Relaxed crystal structures

La4ScN5 (C2/m), relaxed in r2SCAN:
{"group": "C2/m", "cell": {"a": 12.114, "b": 3.654, "c": 8.984, "beta": 119.35}, "sites": [["Sc", "2a", 0, 0, 0], ["La", "4i", 0.7903, 0, 0.1918], ["La", "4i", 0.4097, 0, 0.621], ["N", "4i", 0.1757, 0, 0.2609], ["N", "4i", 0.4072, 0, 0.0936], ["N", "2c", 0, 0, 0.5]]}

Sc4In2N3 (P-3m1), relaxed in r2SCAN:
{"group": "P-3m1", "cell": {"a": 3.244, "c": 15.07}, "sites": [["N", "1a", 0, 0, 0], ["Sc", "2d", "1/3", "2/3", 0.0824], ["N", "2d", "2/3", "1/3", 0.1758], ["Sc", "2c", 0, 0, 0.2474], ["In", "2d", "1/3", "2/3", 0.4153]]}

Sc4In2N3 (R-3m), relaxed in r2SCAN:
{"group": "R-3m", "cell": {"a": 3.239, "c": 45.891}, "sites": [["N", "3a", 0, 0, 0], ["Sc", "6c", 0, 0, 0.3605], ["N", "6c", 0, 0, 0.7243], ["Sc", "6c", 0, 0, 0.0816], ["In", "6c", 0, 0, 0.4694]]}

Sc4Sb2N3 (P-3m1), relaxed in r2SCAN:
{"group": "P-3m1", "cell": {"a": 3.235, "c": 16.499}, "sites": [["N", "1a", 0, 0, 0], ["Sc", "2d", "1/3", "2/3", 0.0759], ["N", "2d", "2/3", "1/3", 0.1597], ["Sc", "2c", 0, 0, 0.2279], ["Sb", "2d", "1/3", "2/3", 0.3779]]}

Sc4Sn2N3 (P-3m1), relaxed in r2SCAN:
{"group": "P-3m1", "cell": {"a": 3.261, "c": 14.907}, "sites": [["N", "1a", 0, 0, 0], ["Sc", "2d", "1/3", "2/3", 0.0832], ["N", "2d", "2/3", "1/3", 0.1765], ["Sc", "2c", 0, 0, 0.2499], ["Sn", "2d", "1/3", "2/3", 0.4133]]}

Hg3Sc7N6 (P-3m1), relaxed in r2SCAN:
{"group": "P-3m1", "cell": {"a": 3.213, "c": 25.063}, "sites": [["Sc", "1a", 0, 0, 0], ["N", "2d", "1/3", "2/3", 0.0519], ["Sc", "2d", "2/3", "1/3", 0.1022], ["N", "2c", 0, 0, 0.1558], ["Sc", "2d", "1/3", "2/3", 0.204], ["N", "2d", "2/3", "1/3", 0.2609], ["Sc", "2c", 0, 0, 0.3053], ["Hg", "2d", "1/3", "2/3", 0.3996], ["Hg", "1b", 0, 0, 0.5]]}

Hg (R-3m), relaxed in r2SCAN:
{"group": "R-3m", "cell": {"a": 3.953, "c": 5.984}, "sites": [["Hg", "3a", 0, 0, 0]]}

Sc6Sb3N5 (P-3m1), relaxed in r2SCAN:
{"group": "P-3m1", "cell": {"a": 3.23, "c": 23.895}, "sites": [["N", "1a", 0, 0, 0], ["Sc", "2d", "1/3", "2/3", 0.0534], ["N", "2d", "2/3", "1/3", 0.1088], ["Sc", "2c", 0, 0, 0.1598], ["N", "2d", "1/3", "2/3", 0.2185], ["Sc", "2d", "2/3", "1/3", 0.2655], ["Sb", "2c", 0, 0, 0.3659], ["Sb", "1b", 0, 0, 0.5]]}

Sc9Sb3N8 (P-3m1), relaxed in r2SCAN:
{"group": "P-3m1", "cell": {"a": 3.215, "c": 31.706}, "sites": [["Sc", "1a", 0, 0, 0], ["N", "2d", "1/3", "2/3", 0.0409], ["Sc", "2d", "2/3", "1/3", 0.0812], ["N", "2c", 0, 0, 0.1226], ["Sc", "2d", "1/3", "2/3", 0.1622], ["N", "2d", "2/3", "1/3", 0.2047], ["Sc", "2c", 0, 0, 0.2428], ["N", "2d", "1/3", "2/3", 0.2875], ["Sc", "2d", "2/3", "1/3", 0.3228], ["Sb", "2c", 0, 0, 0.3989], ["Sb", "1b", 0, 0, 0.5]]}

Bi3Sc9N8 (P-3m1), relaxed in r2SCAN:
{"group": "P-3m1", "cell": {"a": 3.232, "c": 33.022}, "sites": [["Sc", "1a", 0, 0, 0], ["N", "2d", "1/3", "2/3", 0.0392], ["Sc", "2d", "2/3", "1/3", 0.0778], ["N", "2c", 0, 0, 0.1175], ["Sc", "2d", "1/3", "2/3", 0.1554], ["N", "2d", "2/3", "1/3", 0.1962], ["Sc", "2c", 0, 0, 0.2325], ["N", "2d", "1/3", "2/3", 0.2756], ["Sc", "2d", "2/3", "1/3", 0.3092], ["Bi", "2c", 0, 0, 0.3872], ["Bi", "1b", 0, 0, 0.5]]}

Sc3Sb3N2 (P-3m1), relaxed in r2SCAN:
{"group": "P-3m1", "cell": {"a": 3.27, "c": 16.087}, "sites": [["Sc", "1a", 0, 0, 0], ["N", "2d", "1/3", "2/3", 0.0824], ["Sc", "2d", "2/3", "1/3", 0.153], ["Sb", "2c", 0, 0, 0.3017], ["Sb", "1b", 0, 0, 0.5]]}

Sc9Sb3N8 (P-3m1), relaxed in PBEsol:
{"group": "P-3m1", "cell": {"a": 3.188, "c": 31.493}, "sites": [["Sc", "1a", 0, 0, 0], ["N", "2d", "1/3", "2/3", 0.0408], ["Sc", "2d", "2/3", "1/3", 0.0812], ["N", "2c", 0, 0, 0.1226], ["Sc", "2d", "1/3", "2/3", 0.1622], ["N", "2d", "2/3", "1/3", 0.2046], ["Sc", "2c", 0, 0, 0.2428], ["N", "2d", "1/3", "2/3", 0.2874], ["Sc", "2d", "2/3", "1/3", 0.3227], ["Sb", "2c", 0, 0, 0.3993], ["Sb", "1b", 0, 0, 0.5]]}

Sc12Sb4N11 (P-3m1), relaxed in r2SCAN:
{"group": "P-3m1", "cell": {"a": 3.209, "c": 43.713}, "sites": [["N", "1a", 0, 0, 0], ["Sc", "2d", "1/3", "2/3", 0.0295], ["N", "2d", "2/3", "1/3", 0.0592], ["Sc", "2c", 0, 0, 0.0886], ["N", "2d", "1/3", "2/3", 0.1185], ["Sc", "2d", "2/3", "1/3", 0.1476], ["N", "2c", 0, 0, 0.1779], ["Sc", "2d", "1/3", "2/3", 0.2064], ["N", "2d", "2/3", "1/3", 0.2374], ["Sc", "2c", 0, 0, 0.265], ["N", "2d", "1/3", "2/3", 0.2975], ["Sc", "2d", "2/3", "1/3", 0.3231], ["Sb", "2c", 0, 0, 0.3795], ["Sb", "2c", 0, 0, 0.4675]]}

Sc9Sb3N8 (P-3m1), relaxed in r2SCAN:
{"group": "P-3m1", "cell": {"a": 3.212, "c": 64.957}, "sites": [["Sb", "2c", 0, 0, 0.0218], ["Sb", "2d", "1/3", "2/3", 0.0778], ["Sc", "2d", "2/3", "1/3", 0.1156], ["N", "2c", 0, 0, 0.1329], ["Sc", "2d", "1/3", "2/3", 0.1548], ["N", "2d", "2/3", "1/3", 0.1733], ["Sc", "2c", 0, 0, 0.1941], ["N", "2d", "1/3", "2/3", 0.2134], ["Sc", "2d", "2/3", "1/3", 0.2337], ["N", "2c", 0, 0, 0.2533], ["Sc", "2d", "1/3", "2/3", 0.2733], ["N", "2d", "2/3", "1/3", 0.2932], ["Sc", "2c", 0, 0, 0.3129], ["N", "2d", "1/3", "2/3", 0.3332], ["Sc", "2d", "2/3", "1/3", 0.3525], ["N", "2c", 0, 0, 0.3733], ["Sc", "2d", "1/3", "2/3", 0.3918], ["N", "2d", "2/3", "1/3", 0.4137], ["Sc", "2c", 0, 0, 0.431], ["Sb", "2d", "1/3", "2/3", 0.4692]]}

Sc9Sb3N8 (P3m1), relaxed in r2SCAN:
{"group": "P3m1", "cell": {"a": 6.415, "c": 35.501}, "sites": [["Sc", "1a", 0, 0, 0], ["Sc", "3d", 0.5, 0.5, 0], ["N", "1c", "2/3", "1/3", 0.0365], ["N", "3d", 0.1667, 0.8333, 0.0365], ["Sc", "1b", "1/3", "2/3", 0.0726], ["Sc", "3d", 0.8333, 0.1667, 0.0726], ["N", "1a", 0, 0, 0.1097], ["N", "3d", 0.5, 0.5, 0.1097], ["Sc", "1c", "2/3", "1/3", 0.145], ["Sc", "3d", 0.1667, 0.8333, 0.145], ["N", "1b", "1/3", "2/3", 0.183], ["N", "3d", 0.8333, 0.1667, 0.183], ["Sc", "1a", 0, 0, 0.2171], ["Sc", "3d", 0.5, 0.5, 0.217], ["N", "1c", "2/3", "1/3", 0.257], ["N", "3d", 0.1666, 0.8334, 0.257], ["Sc", "1b", "1/3", "2/3", 0.2886], ["Sc", "3d", 0.8334, 0.1666, 0.2887], ["Sb", "1a", 0, 0, 0.359], ["Sb", "3d", 0.5001, 0.4999, 0.3585], ["Sb", "3d", 0.519, 0.481, 0.4711], ["Sb", "1c", "2/3", "1/3", 0.5365], ["Sb", "1a", 0, 0, 0.6413], ["Sb", "3d", 0.4998, 0.5002, 0.6415], ["Sc", "1c", "2/3", "1/3", 0.7113], ["Sc", "3d", 0.1667, 0.8333, 0.7113], ["N", "1b", "1/3", "2/3", 0.743], ["N", "3d", 0.8333, 0.1667, 0.743], ["Sc", "1a", 0, 0, 0.783], ["Sc", "3d", 0.5, 0.5, 0.783], ["N", "1c", "2/3", "1/3", 0.817], ["N", "3d", 0.1667, 0.8333, 0.817], ["Sc", "1b", "1/3", "2/3", 0.855], ["Sc", "3d", 0.8333, 0.1667, 0.855], ["N", "1a", 0, 0, 0.8903], ["N", "3d", 0.5, 0.5, 0.8903], ["Sc", "1c", "2/3", "1/3", 0.9274], ["Sc", "3d", 0.1667, 0.8333, 0.9274], ["N", "1b", "1/3", "2/3", 0.9635], ["N", "3d", 0.8333, 0.1667, 0.9635]]}

Sc9Sb3N8 (P-3m1), relaxed in PBEsol:
{"group": "P-3m1", "cell": {"a": 3.186, "c": 63.866}, "sites": [["Sb", "2c", 0, 0, 0.0225], ["Sb", "2d", "1/3", "2/3", 0.0748], ["Sc", "2d", "2/3", "1/3", 0.1134], ["N", "2c", 0, 0, 0.1307], ["Sc", "2d", "1/3", "2/3", 0.1529], ["N", "2d", "2/3", "1/3", 0.1716], ["Sc", "2c", 0, 0, 0.1926], ["N", "2d", "1/3", "2/3", 0.2121], ["Sc", "2d", "2/3", "1/3", 0.2325], ["N", "2c", 0, 0, 0.2524], ["Sc", "2d", "1/3", "2/3", 0.2725], ["N", "2d", "2/3", "1/3", 0.2927], ["Sc", "2c", 0, 0, 0.3126], ["N", "2d", "1/3", "2/3", 0.3331], ["Sc", "2d", "2/3", "1/3", 0.3525], ["N", "2c", 0, 0, 0.3735], ["Sc", "2d", "1/3", "2/3", 0.3923], ["N", "2d", "2/3", "1/3", 0.4144], ["Sc", "2c", 0, 0, 0.4318], ["Sb", "2d", "1/3", "2/3", 0.4706]]}
